Relaxed surfaces of CaAl2Te4 (R-3m)

Miller indices refer to the conventional cell with roughly a = 4.3 Å, c = 43.2 Å. A slab's termination, or an adsorbate's site, needn't be the most stable one. Unless it was free, the lattice is the bulk crystal's, which may come from another functional.

A (0001) slab (2 Al, 1 Ca and 4 Te atoms), relaxed in r2SCAN+rVV10:
7
Lattice="4.2818 0 0 -2.1409 3.7082 0 0 0 25.9395" pbc="T T F"
Te 0 0 7.51
Al 2.141 1.236 8.659
Te 2.141 1.236 11.161
Ca 0 0 12.97
Te 0 2.472 14.779
Al 0 2.472 17.281
Te 0 0 18.43
